Relaxed structures from a DFT study of interstitial Cl at the 1/2⟨111⟩ screw dislocation in Mo (Im-3m)

They can include metastable forms and reference structures, such as a clean host or a free molecule. Learned potentials proposed many of the starting structures, and made any amorphous part.

The defect in the dipole's cell (ClMo693), relaxed in PBEsol with the first 486 atoms held:
694
Lattice="26.8772 -24.396 1.3538 26.8772 24.396 -1.3538 0 0 8.1315" pbc="T T T"
Mo 27.551 21.079 -1.038
Mo 37.763 12.198 -0.619
Mo 18.612 9.994 -0.378
Mo 33.944 9.976 -0.445
Mo 33.944 14.419 -0.445
Mo 18.619 5.584 -0.28
Mo 22.465 7.778 -0.258
Mo 30.125 7.75 -0.296
Mo 26.304 9.98 -0.275
Mo 22.466 12.197 -0.3
Mo 30.128 12.197 -0.337
Mo 26.304 14.414 -0.275
Mo 22.464 16.616 -0.258
Mo 30.125 16.645 -0.294
Mo 26.291 5.543 -0.197
Mo 26.291 18.851 -0.195
Mo 30.104 21.093 -0.162
Mo 18.591 1.157 -0.052
Mo 9.552 3.385 -0.087
Mo 22.445 3.35 -0.132
Mo 26.25 1.105 -0.048
Mo 26.25 23.29 -0.046
Mo 9.573 7.785 0.066
Mo 18.54 -3.298 0.217
Mo 14.756 -1.093 0.219
Mo 13.46 5.582 0.335
Mo 13.452 9.99 0.295
Mo 36.489 9.981 0.348
Mo 36.489 14.414 0.348
Mo 4.481 -1.073 0.375
Mo 50.574 -1.123 0.409
Mo 14.707 -5.544 0.492
Mo 8.275 1.167 0.533
Mo 17.328 7.789 0.514
Mo 32.672 7.75 0.537
Mo 17.321 12.197 0.467
Mo 32.672 12.197 0.495
Mo 32.671 16.646 0.538
Mo 4.43 3.369 0.609
Mo 21.183 9.991 0.593
Mo 28.854 9.975 0.601
Mo 25.027 12.197 0.622
Mo 21.183 14.403 0.593
Mo 28.854 14.42 0.602
Mo 10.887 -7.77 0.749
Mo 13.476 1.164 0.683
Mo 17.332 3.379 0.684
Mo 28.844 5.531 0.683
Mo 21.181 5.573 0.682
Mo 25.023 7.767 0.661
Mo 25.022 16.627 0.661
Mo 28.843 18.864 0.685
Mo 10.882 -3.336 0.824
Mo 24.998 3.333 0.777
Mo 8.274 5.585 0.841
Mo 24.997 21.062 0.779
Mo 24.946 -1.106 0.948
Mo 21.143 1.14 0.86
Mo 7.066 -5.528 0.996
Mo 17.288 -1.068 1.019
Mo 24.905 -18.852 1.096
Mo 24.905 -5.544 1.097
Mo 21.092 -3.304 1.065
Mo 12.16 3.405 1.129
Mo 12.16 7.783 1.13
Mo 39.037 9.986 1.128
Mo 32.578 -18.811 1.182
Mo 21.071 -16.646 1.194
Mo 28.732 -16.617 1.158
Mo 24.893 -14.415 1.175
Mo 21.069 -12.198 1.237
Mo 28.731 -12.198 1.2
Mo 24.893 -9.98 1.175
Mo 21.071 -7.75 1.196
Mo 28.732 -7.779 1.159
Mo 7.031 -1.067 1.238
Mo 17.253 -14.42 1.345
Mo 32.585 -14.402 1.279
Mo 17.252 -9.977 1.346
Mo 17.254 -5.528 1.26
Mo 16.033 9.992 1.327
Mo 35.216 12.198 1.302
Mo 35.217 16.638 1.335
Mo 13.438 -3.337 1.432
Mo 3.176 1.141 1.397
Mo 16.046 5.584 1.418
Mo 31.4 9.973 1.448
Mo 31.4 14.422 1.449
Mo 13.434 -12.198 1.52
Mo 13.433 -7.771 1.506
Mo 19.9 7.787 1.502
Mo 23.747 9.985 1.53
Mo 19.897 12.197 1.456
Mo 27.58 12.197 1.513
Mo 23.747 14.409 1.53
Mo 31.394 18.871 1.538
Mo 10.846 1.166 1.581
Mo 6.988 3.379 1.576
Mo 19.891 3.368 1.649
Mo 23.737 5.558 1.61
Mo 27.576 7.757 1.552
Mo 27.576 16.637 1.553
Mo 23.736 18.836 1.611
Mo 16.045 1.166 1.726
Mo 27.551 3.316 1.671
Mo 27.551 21.079 1.672
Mo 27.5 -23.273 1.845
Mo 9.613 -5.544 1.763
Mo 27.5 -1.123 1.845
Mo 23.697 1.122 1.766
Mo 23.645 -21.079 1.938
Mo 23.645 -3.317 1.94
Mo 19.838 -1.074 1.882
Mo 10.861 5.582 1.923
Mo 41.585 9.981 1.909
Mo 27.46 -18.837 2
Mo 27.46 -5.559 2.001
Mo 5.78 -3.297 2.04
Mo 9.564 -1.092 2.039
Mo 23.621 -16.638 2.058
Mo 31.297 -16.608 2.109
Mo 27.449 -14.409 2.081
Mo 23.616 -12.198 2.098
Mo 27.449 -9.986 2.081
Mo 23.62 -7.758 2.059
Mo 19.802 -5.525 2.075
Mo 15.989 -3.308 2.129
Mo 37.763 12.198 2.091
Mo 19.796 -14.423 2.162
Mo 31.3 -12.198 2.155
Mo 19.796 -9.974 2.163
Mo 1.927 -1.089 2.201
Mo 14.747 7.785 2.193
Mo 35.164 -14.403 2.285
Mo 15.981 -12.198 2.309
Mo 15.98 -7.759 2.277
Mo 51.823 1.105 2.303
Mo 5.729 1.157 2.31
Mo 14.768 3.384 2.347
Mo 18.612 9.994 2.332
Mo 33.944 9.976 2.265
Mo 33.944 14.419 2.266
Mo 18.619 5.584 2.431
Mo 30.125 7.75 2.415
Mo 26.304 9.98 2.436
Mo 22.466 12.197 2.411
Mo 30.128 12.197 2.373
Mo 26.304 14.414 2.436
Mo 30.125 16.645 2.417
Mo 12.16 -9.986 2.483
Mo 12.16 -5.555 2.483
Mo 12.159 -1.109 2.486
Mo 26.291 5.543 2.514
Mo 22.465 7.778 2.452
Mo 22.464 16.616 2.452
Mo 26.291 18.851 2.515
Mo 30.104 21.093 2.549
Mo 9.552 3.385 2.624
Mo 22.445 3.35 2.579
Mo 26.25 1.105 2.663
Mo 18.591 1.157 2.659
Mo 26.25 23.29 2.665
Mo 26.199 -21.062 2.832
Mo 8.331 -3.307 2.838
Mo 26.198 -3.333 2.834
Mo 22.392 -1.089 2.766
Mo 9.573 7.785 2.777
Mo 22.353 -18.865 2.926
Mo 30.016 -18.822 2.929
Mo 26.174 -16.628 2.949
Mo 26.174 -7.768 2.95
Mo 22.352 -5.531 2.928
Mo 18.54 -3.298 2.928
Mo 14.756 -1.093 2.93
Mo 22.342 -14.42 3.009
Mo 30.013 -14.404 3.018
Mo 26.17 -12.198 2.989
Mo 22.342 -9.975 3.01
Mo 30.013 -9.992 3.018
Mo 13.46 5.582 3.046
Mo 13.452 9.99 3.005
Mo 18.525 -16.647 3.072
Mo 33.869 -16.606 3.099
Mo 18.525 -12.198 3.116
Mo 33.875 -12.198 3.144
Mo 18.525 -7.75 3.074
Mo 4.481 -1.073 3.086
Mo 50.574 -1.123 3.12
Mo 36.489 9.981 3.058
Mo 36.489 14.414 3.059
Mo 14.707 -5.544 3.203
Mo 8.275 1.167 3.243
Mo 17.328 7.789 3.224
Mo 32.672 7.75 3.247
Mo 17.321 12.197 3.178
Mo 32.672 12.197 3.205
Mo 32.671 16.646 3.249
Mo 37.745 -14.406 3.317
Mo 14.708 -9.982 3.263
Mo 4.43 3.369 3.32
Mo 21.183 9.991 3.303
Mo 28.854 9.975 3.312
Mo 25.027 12.197 3.332
Mo 21.183 14.403 3.303
Mo 28.854 14.42 3.313
Mo 13.476 1.164 3.394
Mo 17.332 3.379 3.394
Mo 28.844 5.531 3.393
Mo 21.181 5.573 3.393
Mo 25.023 7.767 3.371
Mo 25.022 16.627 3.372
Mo 28.844 18.864 3.396
Mo 10.887 -7.77 3.459
Mo 10.882 -3.336 3.535
Mo 24.998 3.333 3.488
Mo 24.997 21.062 3.489
Mo 21.143 1.14 3.571
Mo 8.274 5.585 3.552
Mo 28.753 -21.045 3.743
Mo 7.066 -5.528 3.707
Mo 17.288 -1.068 3.73
Mo 24.946 -1.106 3.658
Mo 24.905 -18.852 3.806
Mo 24.905 -5.544 3.808
Mo 21.092 -3.304 3.775
Mo 12.16 3.405 3.839
Mo 12.16 7.783 3.84
Mo 39.037 9.986 3.839
Mo 32.578 -18.811 3.893
Mo 21.071 -16.646 3.905
Mo 28.732 -16.617 3.869
Mo 24.893 -14.415 3.885
Mo 21.069 -12.198 3.948
Mo 28.731 -12.198 3.911
Mo 24.893 -9.98 3.886
Mo 21.071 -7.75 3.906
Mo 28.732 -7.779 3.869
Mo 7.031 -1.067 3.949
Mo 32.585 -14.402 3.989
Mo 17.254 -5.528 3.97
Mo 16.033 9.992 4.037
Mo 35.216 12.198 4.013
Mo 35.217 16.638 4.045
Mo 17.253 -14.42 4.055
Mo 17.253 -9.977 4.056
Mo 13.438 -3.337 4.143
Mo 3.176 1.141 4.108
Mo 16.046 5.584 4.129
Mo 13.434 -12.198 4.23
Mo 13.433 -7.771 4.217
Mo 19.9 7.787 4.213
Mo 23.747 9.985 4.24
Mo 31.4 9.973 4.158
Mo 19.897 12.197 4.166
Mo 27.58 12.197 4.223
Mo 23.747 14.409 4.24
Mo 31.4 14.422 4.159
Mo 31.394 18.871 4.248
Mo 10.846 1.166 4.292
Mo 6.988 3.379 4.286
Mo 23.737 5.558 4.321
Mo 27.576 7.757 4.262
Mo 27.576 16.637 4.264
Mo 23.736 18.836 4.321
Mo 16.045 1.166 4.437
Mo 27.551 3.316 4.381
Mo 19.891 3.368 4.359
Mo 27.551 21.079 4.383
Mo 9.613 -5.544 4.473
Mo 23.697 1.122 4.476
Mo 27.5 -23.273 4.556
Mo 23.645 -21.079 4.649
Mo 19.838 -1.074 4.593
Mo 27.5 -1.123 4.556
Mo 10.861 5.582 4.634
Mo 41.585 9.981 4.619
Mo 27.46 -18.837 4.71
Mo 27.46 -5.559 4.711
Mo 23.645 -3.317 4.651
Mo 9.564 -1.092 4.749
Mo 23.621 -16.638 4.768
Mo 31.297 -16.608 4.82
Mo 27.449 -14.409 4.792
Mo 23.616 -12.198 4.809
Mo 27.449 -9.986 4.792
Mo 23.62 -7.758 4.77
Mo 19.802 -5.525 4.785
Mo 5.78 -3.298 4.751
Mo 15.989 -3.308 4.839
Mo 37.763 12.198 4.802
Mo 19.796 -14.423 4.873
Mo 31.3 -12.198 4.865
Mo 19.796 -9.974 4.874
Mo 1.927 -1.089 4.911
Mo 14.747 7.785 4.903
Mo 35.164 -14.403 4.996
Mo 15.981 -12.198 5.019
Mo 15.98 -7.759 4.987
Mo 51.823 1.105 5.013
Mo 5.729 1.157 5.021
Mo 18.612 9.994 5.043
Mo 33.944 9.976 4.976
Mo 33.944 14.419 4.976
Mo 14.768 3.384 5.058
Mo 18.619 5.584 5.141
Mo 30.125 7.75 5.125
Mo 26.304 9.98 5.146
Mo 22.466 12.197 5.121
Mo 30.128 12.197 5.084
Mo 26.304 14.414 5.146
Mo 30.125 16.645 5.127
Mo 12.16 -9.986 5.193
Mo 12.16 -5.555 5.193
Mo 12.159 -1.109 5.196
Mo 26.291 5.543 5.224
Mo 22.465 7.778 5.163
Mo 22.464 16.616 5.163
Mo 26.291 18.851 5.226
Mo 9.552 3.385 5.334
Mo 22.445 3.35 5.289
Mo 30.104 21.093 5.259
Mo 26.25 1.105 5.373
Mo 18.591 1.157 5.369
Mo 26.25 23.29 5.375
Mo 26.199 -21.062 5.543
Mo 8.331 -3.307 5.549
Mo 26.198 -3.333 5.544
Mo 22.392 -1.089 5.476
Mo 9.573 7.785 5.487
Mo 22.353 -18.865 5.636
Mo 30.016 -18.822 5.64
Mo 22.352 -5.531 5.639
Mo 18.54 -3.298 5.638
Mo 14.756 -1.093 5.64
Mo 26.174 -16.628 5.66
Mo 22.342 -14.42 5.719
Mo 30.013 -14.404 5.729
Mo 26.17 -12.198 5.7
Mo 22.342 -9.975 5.72
Mo 30.013 -9.992 5.729
Mo 26.174 -7.768 5.661
Mo 13.452 9.99 5.716
Mo 18.525 -16.647 5.783
Mo 33.869 -16.606 5.809
Mo 18.525 -12.198 5.827
Mo 18.525 -7.75 5.785
Mo 4.481 -1.073 5.796
Mo 50.574 -1.123 5.83
Mo 13.46 5.582 5.756
Mo 36.489 9.981 5.769
Mo 36.489 14.414 5.769
Mo 33.875 -12.198 5.854
Mo 14.707 -5.544 5.913
Mo 17.328 7.789 5.935
Mo 17.321 12.197 5.888
Mo 32.672 12.197 5.916
Mo 37.745 -14.406 6.027
Mo 14.708 -9.982 5.973
Mo 8.275 1.167 5.954
Mo 4.43 3.369 6.03
Mo 32.672 7.75 5.958
Mo 21.183 9.991 6.014
Mo 28.854 9.975 6.022
Mo 25.027 12.197 6.043
Mo 21.183 14.403 6.014
Mo 28.854 14.42 6.024
Mo 32.671 16.646 5.96
Mo 13.476 1.164 6.105
Mo 17.332 3.379 6.105
Mo 28.844 5.531 6.104
Mo 21.181 5.573 6.103
Mo 25.023 7.767 6.082
Mo 25.022 16.627 6.083
Mo 28.844 18.864 6.107
Mo 10.887 -7.77 6.17
Mo 10.882 -3.336 6.245
Mo 24.998 3.333 6.198
Mo 24.997 21.062 6.2
Mo 21.143 1.14 6.281
Mo 8.274 5.585 6.262
Mo 7.066 -5.528 6.417
Mo 17.288 -1.068 6.44
Mo 24.946 -1.106 6.369
Mo 28.753 -21.045 6.454
Mo 24.905 -18.852 6.517
Mo 24.905 -5.544 6.518
Mo 21.092 -3.304 6.486
Mo 39.037 9.986 6.549
Mo 32.578 -18.811 6.603
Mo 21.071 -16.646 6.615
Mo 28.732 -16.617 6.579
Mo 24.893 -14.415 6.596
Mo 28.731 -12.198 6.621
Mo 24.893 -9.98 6.596
Mo 21.071 -7.75 6.617
Mo 28.732 -7.779 6.58
Mo 12.16 3.405 6.55
Mo 12.16 7.783 6.551
Mo 32.585 -14.402 6.7
Mo 21.069 -12.198 6.658
Mo 17.254 -5.528 6.681
Mo 7.031 -1.067 6.659
Mo 16.033 9.992 6.748
Mo 35.216 12.198 6.724
Mo 17.253 -14.42 6.766
Mo 17.253 -9.977 6.767
Mo 3.176 1.141 6.819
Mo 16.046 5.584 6.839
Mo 35.217 16.638 6.756
Mo 13.434 -12.198 6.941
Mo 13.433 -7.771 6.927
Mo 13.438 -3.337 6.854
Mo 19.9 7.787 6.924
Mo 31.4 9.973 6.869
Mo 19.897 12.197 6.877
Mo 27.58 12.197 6.934
Mo 31.4 14.422 6.87
Mo 10.846 1.166 7.003
Mo 6.988 3.379 6.997
Mo 23.737 5.558 7.032
Mo 27.576 7.757 6.973
Mo 23.747 9.985 6.951
Mo 23.747 14.409 6.951
Mo 27.576 16.637 6.974
Mo 23.736 18.836 7.032
Mo 31.394 18.871 6.959
Mo 16.045 1.166 7.148
Mo 27.551 3.316 7.092
Mo 19.891 3.368 7.07
Mo 9.613 -5.544 7.184
Mo 23.697 1.122 7.187
Mo 27.5 -23.273 7.266
Mo 19.838 -1.074 7.304
Mo 27.5 -1.123 7.266
Mo 10.861 5.582 7.345
Mo 41.585 9.981 7.329
Mo 23.645 -21.079 7.359
Mo 27.46 -18.837 7.421
Mo 27.46 -5.559 7.421
Mo 23.645 -3.317 7.361
Mo 23.621 -16.638 7.479
Mo 31.297 -16.608 7.53
Mo 27.449 -14.409 7.502
Mo 23.616 -12.198 7.519
Mo 27.449 -9.986 7.502
Mo 23.62 -7.758 7.48
Mo 19.802 -5.525 7.496
Mo 5.78 -3.297 7.462
Mo 15.989 -3.308 7.55
Mo 9.564 -1.092 7.46
Mo 19.796 -14.423 7.583
Mo 31.3 -12.198 7.575
Mo 19.796 -9.974 7.584
Mo 1.927 -1.089 7.622
Mo 14.747 7.785 7.614
Mo 35.164 -14.403 7.705
Mo 15.981 -12.198 7.729
Mo 15.98 -7.759 7.698
Mo 51.823 1.105 7.724
Mo 5.729 1.157 7.732
Mo 14.768 3.384 7.769
Mo 12.16 -9.986 7.904
Mo 12.16 -5.555 7.904
Mo 12.159 -1.109 7.907
Mo 22.392 -1.089 8.187
Mo 26.199 -21.062 8.253
Mo 22.353 -18.865 8.346
Mo 22.352 -5.531 8.349
Mo 8.33 -3.307 8.26
Mo 26.198 -3.333 8.254
Mo 30.016 -18.822 8.35
Mo 26.174 -16.628 8.37
Mo 22.342 -14.42 8.429
Mo 30.013 -14.404 8.439
Mo 26.17 -12.198 8.41
Mo 22.342 -9.975 8.43
Mo 30.013 -9.992 8.439
Mo 26.174 -7.768 8.371
Mo 18.525 -16.647 8.493
Mo 33.869 -16.606 8.519
Mo 18.525 -12.198 8.537
Mo 18.525 -7.75 8.495
Mo 33.875 -12.198 8.564
Mo 37.745 -14.406 8.737
Mo 14.708 -9.982 8.684
Mo 28.753 -21.045 9.164
Mo 14.743 12.191 -0.547
Mo 18.616 14.398 -0.371
Mo 30.099 3.309 -0.177
Mo 44.138 5.539 -0.078
Mo 40.321 3.342 0.105
Mo 40.31 7.772 0.155
Mo 46.774 -3.37 0.322
Mo 36.488 5.556 0.394
Mo 43.009 -1.132 0.504
Mo 37.74 -10.008 0.6
Mo 37.713 -5.656 0.562
Mo 36.421 1.133 0.612
Mo 46.73 1.083 0.556
Mo 32.646 3.311 0.655
Mo 46.685 5.53 0.728
Mo 21.183 18.82 0.695
Mo 41.635 -7.804 0.846
Mo 28.801 1.09 0.834
Mo 42.876 3.328 0.808
Mo 32.598 -1.151 0.896
Mo 42.857 7.762 0.928
Mo 28.751 -3.351 1.022
Mo 32.569 -5.59 1.15
Mo 45.504 -5.588 1.098
Mo 41.683 -3.389 1.084
Mo 39.032 1.145 1.128
Mo 39.036 5.562 1.127
Mo 36.418 -3.402 1.169
Mo 49.322 -3.352 1.231
Mo 32.58 -9.997 1.27
Mo 35.216 7.762 1.328
Mo 16.039 14.395 1.334
Mo 36.452 -12.204 1.447
Mo 36.433 -7.814 1.404
Mo 45.494 -1.15 1.358
Mo 49.274 1.09 1.421
Mo 35.196 3.331 1.445
Mo 31.39 5.531 1.526
Mo 19.905 16.605 1.512
Mo 45.426 3.311 1.6
Mo 40.332 -10.006 1.652
Mo 40.359 -5.632 1.719
Mo 31.349 1.082 1.697
Mo 41.642 1.132 1.669
Mo 35.125 -1.146 1.783
Mo 44.216 -7.796 1.883
Mo 31.303 -3.371 1.931
Mo 41.584 5.552 1.864
Mo 31.291 -7.79 2.099
Mo 44.227 -3.388 2.1
Mo 37.764 7.773 2.103
Mo 35.129 -5.6 2.155
Mo 48.025 -1.139 2.237
Mo 37.756 3.354 2.156
Mo 14.744 12.191 2.164
Mo 35.157 -10.001 2.276
Mo 33.938 5.537 2.336
Mo 18.616 14.399 2.34
Mo 40.399 -1.107 2.36
Mo 44.185 1.091 2.434
Mo 47.974 3.307 2.432
Mo 39.037 -12.205 2.482
Mo 39.037 -7.816 2.481
Mo 39.036 -3.442 2.476
Mo 33.889 1.091 2.531
Mo 30.1 3.308 2.533
Mo 37.674 -1.108 2.608
Mo 44.136 5.536 2.63
Mo 30.049 -1.139 2.727
Mo 42.944 -5.6 2.806
Mo 40.317 3.354 2.81
Mo 30.013 -5.575 2.915
Mo 33.847 -3.387 2.863
Mo 40.31 7.773 2.864
Mo 46.77 -3.372 3.033
Mo 33.857 -7.796 3.079
Mo 36.49 5.553 3.103
Mo 37.715 -5.631 3.24
Mo 42.949 -1.147 3.182
Mo 37.741 -10.006 3.311
Mo 36.432 1.133 3.296
Mo 46.725 1.081 3.267
Mo 32.647 3.311 3.365
Mo 46.684 5.53 3.439
Mo 21.183 18.82 3.405
Mo 28.8 1.09 3.545
Mo 42.878 3.331 3.521
Mo 41.64 -7.814 3.558
Mo 32.579 -1.15 3.607
Mo 42.858 7.761 3.639
Mo 28.751 -3.351 3.733
Mo 45.504 -5.591 3.813
Mo 41.655 -3.402 3.791
Mo 39.041 1.146 3.838
Mo 39.037 5.563 3.841
Mo 32.569 -5.588 3.865
Mo 36.391 -3.388 3.876
Mo 49.322 -3.352 3.943
Mo 32.58 -9.997 3.982
Mo 35.216 7.763 4.04
Mo 16.04 14.394 4.047
Mo 36.439 -7.803 4.116
Mo 45.476 -1.151 4.068
Mo 49.273 1.09 4.131
Mo 36.453 -12.204 4.157
Mo 35.198 3.328 4.158
Mo 31.39 5.531 4.237
Mo 19.906 16.605 4.224
Mo 45.428 3.311 4.31
Mo 40.333 -10.008 4.363
Mo 40.359 -5.655 4.398
Mo 31.344 1.084 4.408
Mo 41.654 1.134 4.354
Mo 35.065 -1.132 4.461
Mo 44.217 -7.798 4.593
Mo 31.3 -3.369 4.642
Mo 41.585 5.556 4.573
Mo 31.291 -7.789 4.808
Mo 44.212 -3.376 4.802
Mo 37.764 7.773 4.812
Mo 35.143 -5.598 4.861
Mo 40.475 -1.084 4.942
Mo 48.027 -1.14 4.945
Mo 37.752 3.343 4.862
Mo 14.743 12.191 4.875
Mo 35.155 -10.004 4.984
Mo 38.979 -3.583 5.043
Mo 33.937 5.54 5.044
Mo 44.18 1.085 5.14
Mo 47.974 3.308 5.142
Mo 18.616 14.398 5.051
Mo 39.037 -12.206 5.193
Mo 39.035 -7.815 5.188
Mo 37.504 -0.991 5.164
Mo 33.884 1.094 5.242
Mo 30.098 3.309 5.244
Mo 44.136 5.536 5.343
Mo 30.047 -1.139 5.442
Mo 42.934 -5.592 5.517
Mo 40.308 3.339 5.522
Mo 30.013 -5.575 5.627
Mo 33.859 -3.382 5.581
Mo 40.31 7.773 5.576
Mo 46.771 -3.369 5.743
Mo 33.859 -7.797 5.79
Mo 36.488 5.553 5.815
Mo 42.944 -1.149 5.908
Mo 37.741 -10.007 6.022
Mo 37.72 -5.638 5.977
Mo 36.415 1.145 6.03
Mo 46.726 1.081 5.977
Mo 32.644 3.313 6.078
Mo 46.685 5.53 6.15
Mo 21.183 18.82 6.115
Mo 42.878 3.334 6.229
Mo 41.639 -7.812 6.269
Mo 32.587 -1.152 6.325
Mo 28.801 1.091 6.256
Mo 42.858 7.762 6.35
Mo 28.751 -3.35 6.444
Mo 45.499 -5.587 6.521
Mo 41.658 -3.397 6.499
Cl 39.037 -1.884 6.548
Mo 39.038 1.134 6.548
Mo 39.037 5.557 6.549
Mo 32.574 -5.586 6.574
Mo 36.416 -3.396 6.593
Mo 32.58 -9.997 6.691
Mo 49.322 -3.351 6.652
Mo 35.216 7.763 6.749
Mo 36.434 -7.811 6.824
Mo 45.487 -1.152 6.771
Mo 49.273 1.09 6.84
Mo 16.041 14.392 6.757
Mo 36.453 -12.204 6.867
Mo 35.195 3.334 6.869
Mo 31.39 5.531 6.947
Mo 19.906 16.606 6.934
Mo 45.429 3.312 7.019
Mo 40.333 -10.007 7.072
Mo 40.353 -5.641 7.113
Mo 31.348 1.082 7.119
Mo 41.658 1.144 7.068
Mo 35.131 -1.148 7.188
Mo 44.214 -7.798 7.304
Mo 41.585 5.552 7.283
Mo 31.303 -3.368 7.353
Mo 31.29 -7.79 7.518
Mo 44.214 -3.383 7.514
Mo 37.764 7.774 7.523
Mo 35.139 -5.591 7.575
Mo 37.765 3.339 7.577
Mo 35.156 -10.001 7.694
Mo 48.026 -1.14 7.655
Mo 33.938 5.537 7.755
Mo 39.036 -12.206 7.903
Mo 39.039 -7.815 7.905
Mo 40.569 -0.994 7.935
Mo 44.189 1.094 7.855
Mo 47.976 3.308 7.853
Mo 39.092 -3.591 8.041
Mo 33.894 1.085 7.956
Mo 42.93 -5.599 8.231
Mo 30.047 -1.138 8.152
Mo 37.601 -1.087 8.158
Mo 30.013 -5.575 8.337
Mo 33.862 -3.375 8.293
Mo 33.857 -7.798 8.5
